Relaxed crystal structures

CuAmO2 (R-3m), relaxed in r2SCAN:
{"group": "R-3m", "cell": {"a": 3.729, "c": 16.737}, "sites": [["Cu", "3a", 0, 0, 0], ["Am", "3b", 0, 0, 0.5], ["O", "6c", 0, 0, 0.1074]]}

CuTcO4 (I-4), relaxed in r2SCAN:
{"group": "I-4", "cell": {"a": 5.402, "c": 8.465}, "sites": [["Cu", "2a", 0, 0, 0], ["Tc", "2c", 0, 0.5, 0.25], ["O", "8g", 0.1193, 0.2665, 0.1317]]}

CuReO4 (Cmcm), relaxed in r2SCAN:
{"group": "Cmcm", "cell": {"a": 5.897, "b": 8.391, "c": 6.625}, "sites": [["Cu", "4a", 0, 0, 0], ["Re", "4c", 0, 0.3525, 0.25], ["O", "8f", 0, 0.2306, 0.0367], ["O", "8g", 0.2443, 0.4712, 0.25]]}

CuReO4 (P2/c), relaxed in r2SCAN:
{"group": "P2/c", "cell": {"a": 4.67, "b": 5.795, "c": 4.835, "beta": 92.04}, "sites": [["Cu", "2e", 0, 0.1811, 0.25], ["Re", "2f", 0.5, 0.6795, 0.25], ["O", "4g", 0.2469, 0.1322, 0.5931], ["O", "4g", 0.2833, 0.3957, 0.0548]]}

CuReO4 (Pnma), relaxed in r2SCAN:
{"group": "Pnma", "cell": {"a": 9.508, "b": 6.785, "c": 5.166}, "sites": [["Cu", "4a", 0, 0, 0], ["Re", "4c", 0.1867, 0.25, 0.4626], ["O", "4c", 0.1311, 0.25, 0.784], ["O", "4c", 0.3707, 0.25, 0.424], ["O", "8d", 0.118, 0.0431, 0.3062]]}
